Relaxed structures from a DFT study of these cases:
- H2O adsorbed on a full inhibitor layer of HCOOH (bound by HCOOH + OH* → CHO2* + H2O; 4.1 per nm²) on amorphous SiO2 with 4.1 OH per nm²
- the reaction CHO2* + H2O → HCOOH + OH* at a full inhibitor layer of HCOOH (bound by HCOOH + OH* → CHO2* + H2O; 4.1 per nm²) on amorphous SiO2 with 4.1 OH per nm²

They can include metastable forms and reference structures, such as a clean host or a free molecule. Learned potentials proposed many of the starting structures, and made any amorphous part.

A slab (C6H14O67Si29), relaxed in r2SCAN+rVV10 with the first 34 atoms held:
116
Lattice="12.0481 0 0 -0.1842 12.0409 0 0 0 27.5" pbc="T T F"
H 6.495 8.504 6
H 1.397 2.37 6.221
H 5.891 4.253 6.189
H 11.44 11.547 6.235
O 0.269 11.591 6.618
O 0.771 2.226 6.933
O 8.161 3.645 7.092
H 10.633 4.226 7.212
Si 6.606 3.958 7.436
Si 6.571 8.685 7.449
Si 0.771 0.764 7.654
O 7.192 10.182 7.743
H 2.94 4.14 7.884
Si 9.444 3.98 8.027
O 5.941 2.668 8.148
O 7.549 7.546 8.092
O 5.076 8.57 8.086
O 2.237 0.405 8.21
O 6.488 5.182 8.481
O 9.145 0.083 8.704
O 11.695 0.874 8.784
O 9.067 5.368 8.81
O 3.884 10.753 8.875
O 9.703 2.679 8.951
Si 7.654 6.183 8.968
Si 7.948 10.878 9
Si 3.326 0.06 9.347
Si 10.2 1.178 9.301
Si 4.285 9.267 9.312
O 8.806 9.659 9.647
O 2.968 8.441 9.835
O 6.863 11.426 10.101
O 5.329 9.28 10.562
O 2.308 11.819 10.685
Si 3.003 4.291 9.327
O 2.98 5.887 9.457
O 4.471 1.167 9.659
Si 5.356 2.522 9.665
O 4.379 3.756 9.98
O 1.801 3.56 10.136
O 7.324 6.416 10.538
Si 2.839 7.018 10.569
O 6.526 2.643 10.798
O 10.323 1.091 10.909
Si 9.205 9.481 11.218
O 1.398 6.794 11.283
O 10.689 9.989 11.53
O 11.734 3.263 11.552
O 4.135 7.018 11.56
Si 1.308 3.299 11.66
O 8.997 7.966 11.722
Si 7.105 11.485 11.705
O 9.036 3.185 11.752
Si 10.445 2.371 11.905
Si 4.951 8.392 11.905
Si 7.592 2.47 12.004
Si 7.653 7.092 11.959
Si 2.002 0.276 12.143
O 7.885 0.882 12.101
O 8.202 10.389 12.086
O 1.948 1.908 12.222
O 0.316 11.792 12.338
O 6.4 7.987 12.493
O 1.706 4.574 12.604
Si 1.188 6.112 12.75
O 5.851 11.227 12.697
Si 11.413 10.608 12.839
O 3.959 9.224 12.864
O 7.945 6.041 13.161
O 2.767 11.589 13.239
O 11.71 6.118 13.344
O 10.684 1.862 13.42
O 0.198 9.357 13.435
O 7.15 2.878 13.514
O 1.943 7.198 13.701
O 10.332 11.28 13.884
Si 3.348 10.258 13.955
Si 5.893 11.317 14.331
Si 1.163 8.462 14.386
Si 10.205 0.729 14.454
H 4.736 4.494 14.608
O 4.364 3.605 14.673
Si 8.27 6.39 14.704
O 6.109 0.808 14.767
Si 7.282 1.902 14.81
Si 11.242 6.574 14.841
O 9.724 7.083 14.804
O 7.218 10.452 14.807
O 8.687 1.076 14.864
H 3.446 3.767 14.922
O 2.296 9.472 14.908
O 4.563 10.663 14.932
O 5.323 6.36 14.954
O 0.964 0.082 15.312
O 7.22 7.51 15.325
C 5.893 7.327 15.38
O 0.147 7.744 15.441
O 1.358 4.659 15.479
O 8.276 5.011 15.586
O 11.007 0.929 15.902
O 11.27 5.257 15.862
H 5.399 8.181 15.861
C 0.312 4.501 16.048
C 0.223 0.547 16.133
C 7.633 10.409 16.093
O 7.125 2.706 16.209
H 8.539 9.796 16.183
H 5.201 2.205 16.746
H 0.117 3.716 16.79
C 8.564 5.095 16.923
C 6.009 2.91 16.967
O 7.079 10.966 16.995
H 0.494 0.718 17.183
H 8.634 4.098 17.359
O 8.718 6.131 17.498
O 5.983 3.765 17.797

A slab (C6H14O67Si29), relaxed in r2SCAN+rVV10 with the first 34 atoms held:
116
Lattice="12.0481 0 0 -0.1842 12.0409 0 0 0 27.5" pbc="T T F"
H 6.495 8.504 6
H 1.397 2.37 6.221
H 5.891 4.253 6.189
H 11.44 11.547 6.235
O 0.269 11.591 6.618
O 0.771 2.226 6.933
O 8.161 3.645 7.092
H 10.633 4.226 7.212
Si 6.606 3.958 7.436
Si 6.571 8.685 7.449
Si 0.771 0.764 7.654
O 7.192 10.182 7.743
H 2.94 4.14 7.884
Si 9.444 3.98 8.027
O 5.941 2.668 8.148
O 7.549 7.546 8.092
O 5.076 8.57 8.086
O 2.237 0.405 8.21
O 6.488 5.182 8.481
O 9.145 0.083 8.704
O 11.695 0.874 8.784
O 9.067 5.368 8.81
O 3.884 10.753 8.875
O 9.703 2.679 8.951
Si 7.654 6.183 8.968
Si 7.948 10.878 9
Si 3.326 0.06 9.347
Si 10.2 1.178 9.301
Si 4.285 9.267 9.312
O 8.806 9.659 9.647
O 2.968 8.441 9.835
O 6.863 11.426 10.101
O 5.329 9.28 10.562
O 2.308 11.819 10.685
Si 3.009 4.3 9.325
O 3.019 5.898 9.432
O 4.472 1.164 9.655
Si 5.356 2.519 9.667
O 4.373 3.749 9.982
O 1.791 3.625 10.159
O 7.317 6.426 10.533
Si 2.863 7.014 10.555
O 6.518 2.639 10.805
O 10.314 1.083 10.907
Si 9.202 9.48 11.217
O 1.418 6.779 11.256
O 11.714 3.256 11.539
O 10.684 9.997 11.521
O 4.146 7.013 11.558
O 9.021 3.181 11.731
Si 1.281 3.309 11.665
O 8.997 7.964 11.724
Si 7.1 11.477 11.706
Si 10.424 2.364 11.904
Si 4.959 8.391 11.907
Si 7.585 2.461 12.01
Si 7.655 7.086 11.958
Si 2.002 0.288 12.141
O 7.875 0.872 12.106
O 8.202 10.386 12.088
O 1.954 1.926 12.206
O 0.313 11.809 12.316
O 6.402 7.977 12.505
O 1.641 4.573 12.661
Si 1.151 6.133 12.718
O 5.849 11.2 12.696
Si 11.419 10.62 12.819
O 3.947 9.209 12.861
O 7.952 6.002 13.128
O 2.755 11.584 13.237
O 11.661 6.214 13.26
O 10.648 1.863 13.415
O 0.227 9.368 13.385
O 7.188 2.852 13.536
O 1.919 7.172 13.716
O 4.38 3.372 13.804
H 3.42 3.4 13.858
H 4.655 4.289 13.932
Si 3.345 10.255 13.947
O 10.385 11.281 13.908
Si 5.901 11.278 14.333
Si 1.149 8.47 14.367
Si 10.239 0.733 14.481
Si 8.29 6.271 14.682
O 6.138 0.766 14.77
Si 7.316 1.854 14.816
O 5.357 6.026 14.817
Si 11.222 6.594 14.789
O 9.69 7.07 14.79
O 7.206 10.375 14.793
O 8.707 1.02 14.899
O 2.283 9.474 14.902
O 4.555 10.647 14.928
O 1.088 0.899 15.1
C 5.842 6.979 15.362
O 7.158 7.246 15.396
O 0.105 7.779 15.412
O 8.44 4.844 15.474
O 11.445 5.21 15.643
O 11.04 0.961 15.912
H 5.275 7.753 15.895
C 0.327 1.045 16.019
C 7.604 10.292 16.086
O 7.129 2.67 16.213
H 5.087 2.943 16.206
H 8.495 9.658 16.17
C 6.018 3.321 16.649
C 8.85 4.849 16.78
C -0.063 4.989 16.869
O 7.051 10.841 16.992
H 0.622 1.262 17.05
H 8.963 3.829 17.15
O 0.029 3.888 17.314
O 6.097 4.212 17.439
H 0.268 5.906 17.375
O 9.08 5.851 17.391

A slab (C6H12O66Si29), relaxed in r2SCAN+rVV10 with the first 34 atoms held:
113
Lattice="12.0481 0 0 -0.1842 12.0409 0 0 0 27.5" pbc="T T F"
H 6.495 8.504 6
H 1.397 2.37 6.221
H 5.891 4.253 6.189
H 11.44 11.547 6.235
O 0.269 11.591 6.618
O 0.771 2.226 6.933
O 8.161 3.645 7.092
H 10.633 4.226 7.212
Si 6.606 3.958 7.436
Si 6.571 8.685 7.449
Si 0.771 0.764 7.654
O 7.192 10.182 7.743
H 2.94 4.14 7.884
Si 9.444 3.98 8.027
O 5.941 2.668 8.148
O 7.549 7.546 8.092
O 5.076 8.57 8.086
O 2.237 0.405 8.21
O 6.488 5.182 8.481
O 9.145 0.083 8.704
O 11.695 0.874 8.784
O 9.067 5.368 8.81
O 3.884 10.753 8.875
O 9.703 2.679 8.951
Si 7.654 6.183 8.968
Si 7.948 10.878 9
Si 3.326 0.06 9.347
Si 10.2 1.178 9.301
Si 4.285 9.267 9.312
O 8.806 9.659 9.647
O 2.968 8.441 9.835
O 6.863 11.426 10.101
O 5.329 9.28 10.562
O 2.308 11.819 10.685
Si 3.011 4.298 9.327
O 3.029 5.895 9.438
O 4.472 1.161 9.655
Si 5.354 2.514 9.657
O 4.375 3.742 9.988
O 1.797 3.617 10.158
O 7.321 6.435 10.529
Si 2.863 7.016 10.556
O 6.532 2.62 10.774
O 10.321 1.098 10.908
O 1.411 6.789 11.242
Si 9.19 9.479 11.222
O 11.72 3.272 11.537
O 10.659 10.027 11.532
O 4.14 7.02 11.566
Si 1.289 3.318 11.671
O 9.006 7.963 11.73
Si 7.097 11.482 11.707
O 9.021 3.186 11.758
Si 10.434 2.378 11.906
Si 4.973 8.385 11.915
Si 7.586 2.45 11.985
Si 7.673 7.069 11.964
Si 1.992 0.289 12.136
O 7.91 0.868 12.088
O 8.163 10.358 12.093
O 1.954 1.927 12.209
O 0.299 11.826 12.322
O 6.408 7.939 12.52
O 1.651 4.591 12.645
Si 1.149 6.142 12.705
O 5.844 11.263 12.712
Si 11.391 10.65 12.833
O 3.983 9.222 12.876
O 8.019 5.946 13.075
O 2.752 11.584 13.224
O 11.659 6.216 13.251
O 10.679 1.879 13.416
O 0.187 9.397 13.409
O 7.059 2.836 13.468
O 1.9 7.2 13.698
Si 3.343 10.261 13.948
O 10.329 11.314 13.9
Si 5.882 11.319 14.349
Si 1.128 8.49 14.362
Si 10.205 0.769 14.473
Si 8.414 5.946 14.636
O 6.114 0.803 14.821
Si 7.264 1.925 14.799
Si 11.279 6.541 14.809
O 7.175 10.401 14.816
O 8.677 1.124 14.87
O 5.557 5.255 14.853
O 9.712 6.881 14.897
O 2.276 9.48 14.891
O 4.534 10.693 14.938
O 8.869 4.412 15.054
O 1.005 0.461 15.236
O 0.096 7.785 15.412
O 11.678 5.166 15.615
C 5.952 6.126 15.571
O 7.222 6.593 15.571
O 10.979 0.996 15.921
C 0.257 0.847 16.092
O 7.033 2.828 16.139
C 7.597 10.326 16.099
H 8.406 9.589 16.19
C 9.263 4.184 16.347
H 5.351 6.661 16.315
H 9.651 3.167 16.46
H 5.252 2.048 16.821
C 0.257 4.929 16.792
C 5.937 2.897 16.952
O 7.148 10.977 16.996
H 0.551 1.12 17.11
O 0.432 3.819 17.189
O 9.211 5.01 17.207
H 0.579 5.843 17.311
O 5.788 3.797 17.714

A slab (C6H12O66Si29), relaxed in r2SCAN+rVV10 with the first 34 atoms held:
113
Lattice="12.0481 0 0 -0.1842 12.0409 0 0 0 27.5" pbc="T T F"
H 6.495 8.504 6
H 1.397 2.37 6.221
H 5.891 4.253 6.189
H 11.44 11.547 6.235
O 0.269 11.591 6.618
O 0.771 2.226 6.933
O 8.161 3.645 7.092
H 10.633 4.226 7.212
Si 6.606 3.958 7.436
Si 6.571 8.685 7.449
Si 0.771 0.764 7.654
O 7.192 10.182 7.743
H 2.94 4.14 7.884
Si 9.444 3.98 8.027
O 5.941 2.668 8.148
O 7.549 7.546 8.092
O 5.076 8.57 8.086
O 2.237 0.405 8.21
O 6.488 5.182 8.481
O 9.145 0.083 8.704
O 11.695 0.874 8.784
O 9.067 5.368 8.81
O 3.884 10.753 8.875
O 9.703 2.679 8.951
Si 7.654 6.183 8.968
Si 7.948 10.878 9
Si 3.326 0.06 9.347
Si 10.2 1.178 9.301
Si 4.285 9.267 9.312
O 8.806 9.659 9.647
O 2.968 8.441 9.835
O 6.863 11.426 10.101
O 5.329 9.28 10.562
O 2.308 11.819 10.685
Si 3.001 4.294 9.327
O 2.982 5.888 9.458
O 4.47 1.166 9.659
Si 5.354 2.522 9.662
O 4.376 3.754 9.984
O 1.799 3.565 10.137
O 7.325 6.416 10.537
Si 2.838 7.019 10.573
O 6.522 2.638 10.798
O 10.32 1.092 10.909
Si 9.205 9.481 11.218
O 1.401 6.791 11.289
O 10.686 9.998 11.53
O 11.732 3.262 11.552
O 4.136 7.019 11.56
Si 1.306 3.304 11.662
O 9 7.966 11.718
Si 7.104 11.482 11.705
O 9.033 3.183 11.758
Si 10.444 2.37 11.907
Si 4.955 8.391 11.907
Si 7.59 2.464 12
Si 7.658 7.088 11.959
Si 2.003 0.279 12.141
O 7.888 0.878 12.106
O 8.2 10.386 12.086
O 1.958 1.914 12.22
O 0.314 11.805 12.335
O 6.402 7.98 12.494
O 1.704 4.575 12.609
O 5.851 11.231 12.697
Si 1.19 6.115 12.762
Si 11.416 10.615 12.837
O 3.966 9.225 12.867
O 7.962 6.03 13.151
O 2.773 11.594 13.234
O 11.709 6.13 13.349
O 10.682 1.865 13.422
O 0.209 9.368 13.423
O 7.128 2.866 13.51
O 1.945 7.21 13.703
O 10.341 11.285 13.892
Si 3.353 10.262 13.954
Si 5.903 11.308 14.333
Si 1.164 8.473 14.384
Si 10.224 0.734 14.466
Si 8.278 6.376 14.699
O 6.128 0.803 14.768
Si 7.304 1.894 14.809
Si 11.235 6.594 14.843
O 9.715 7.107 14.795
O 7.228 10.44 14.791
O 8.707 1.086 14.892
O 2.296 9.484 14.907
O 4.565 10.67 14.932
O 5.407 6.112 14.972
O 0.996 0.136 15.291
O 7.186 7.445 15.328
C 5.871 7.14 15.375
O 0.139 7.768 15.436
O 1.362 4.737 15.505
O 8.349 4.983 15.565
H 5.179 3.398 15.819
H 5.299 7.961 15.829
O 11.033 0.943 15.906
O 11.259 5.29 15.874
C 0.26 0.591 16.122
C 0.325 4.566 16.08
C 7.636 10.351 16.08
O 7.098 2.718 16.2
H 8.532 9.723 16.154
C 6.012 3.466 16.534
H 0.15 3.798 16.845
C 8.65 5.067 16.901
O 7.086 10.892 16.993
H 0.543 0.774 17.167
H 8.753 4.067 17.328
O 6.002 4.131 17.522
O 8.775 6.101 17.482

A slab (C5H12O65Si29), relaxed in r2SCAN+rVV10 with the first 34 atoms held:
111
Lattice="12.0481 0 0 -0.1842 12.0409 0 0 0 27.5" pbc="T T F"
H 6.495 8.504 6
H 1.397 2.37 6.221
H 5.891 4.253 6.189
H 11.44 11.547 6.235
O 0.269 11.591 6.618
O 0.771 2.226 6.933
O 8.161 3.645 7.092
H 10.633 4.226 7.212
Si 6.606 3.958 7.436
Si 6.571 8.685 7.449
Si 0.771 0.764 7.654
O 7.192 10.182 7.743
H 2.94 4.14 7.884
Si 9.444 3.98 8.027
O 5.941 2.668 8.148
O 7.549 7.546 8.092
O 5.076 8.57 8.086
O 2.237 0.405 8.21
O 6.488 5.182 8.481
O 9.145 0.083 8.704
O 11.695 0.874 8.784
O 9.067 5.368 8.81
O 3.884 10.753 8.875
O 9.703 2.679 8.951
Si 7.654 6.183 8.968
Si 7.948 10.878 9
Si 3.326 0.06 9.347
Si 10.2 1.178 9.301
Si 4.285 9.267 9.312
O 8.806 9.659 9.647
O 2.968 8.441 9.835
O 6.863 11.426 10.101
O 5.329 9.28 10.562
O 2.308 11.819 10.685
Si 3.011 4.301 9.328
O 3.031 5.896 9.445
O 4.472 1.161 9.656
Si 5.353 2.514 9.655
O 4.375 3.742 9.99
O 1.797 3.619 10.16
O 7.329 6.434 10.529
Si 2.864 7.019 10.562
O 6.533 2.621 10.769
O 10.321 1.096 10.906
O 1.411 6.794 11.246
Si 9.187 9.476 11.221
O 11.721 3.269 11.536
O 10.657 10.034 11.513
O 4.14 7.023 11.573
Si 1.289 3.32 11.672
O 9.016 7.961 11.733
Si 7.097 11.481 11.708
O 9.026 3.183 11.76
Si 10.439 2.374 11.906
Si 4.984 8.384 11.919
Si 7.592 2.447 11.972
Si 7.689 7.056 11.972
Si 1.993 0.293 12.135
O 7.918 0.868 12.083
O 8.159 10.355 12.095
O 1.961 1.932 12.211
O 0.295 11.84 12.31
O 6.42 7.934 12.512
O 1.641 4.594 12.648
Si 1.133 6.145 12.705
O 5.846 11.291 12.724
Si 11.402 10.646 12.808
O 4 9.228 12.882
O 8.042 5.924 13.062
O 11.639 6.229 13.236
O 2.748 11.582 13.221
O 10.692 1.862 13.411
O 0.22 9.399 13.358
O 7.052 2.829 13.458
O 1.887 7.188 13.711
Si 3.343 10.262 13.949
O 10.343 11.291 13.891
Si 1.122 8.494 14.351
Si 5.875 11.333 14.363
Si 10.221 0.744 14.459
Si 8.418 5.827 14.635
Si 7.291 1.911 14.781
Si 11.257 6.554 14.797
O 7.163 10.408 14.823
O 6.121 0.816 14.858
O 8.69 1.098 14.853
O 9.075 4.307 14.908
O 9.682 6.828 14.92
O 2.272 9.479 14.886
O 4.522 10.717 14.944
O 1.021 0.431 15.239
O 0.05 7.826 15.382
O 7.113 6.159 15.489
O 11.75 5.201 15.597
O 10.991 0.972 15.91
C 0.27 0.828 16.086
O 7.124 2.881 16.084
C 7.606 10.322 16.098
C 9.448 4.054 16.189
H 8.395 9.563 16.173
H 9.949 3.086 16.278
H 6.917 5.674 16.309
C 0.33 4.991 16.776
C 6.07 3.21 16.858
H 5.366 2.383 17.024
O 7.197 10.99 17.001
H 0.561 1.122 17.1
O 9.258 4.813 17.098
O 0.553 3.888 17.171
O 5.957 4.305 17.324
H 0.607 5.915 17.302
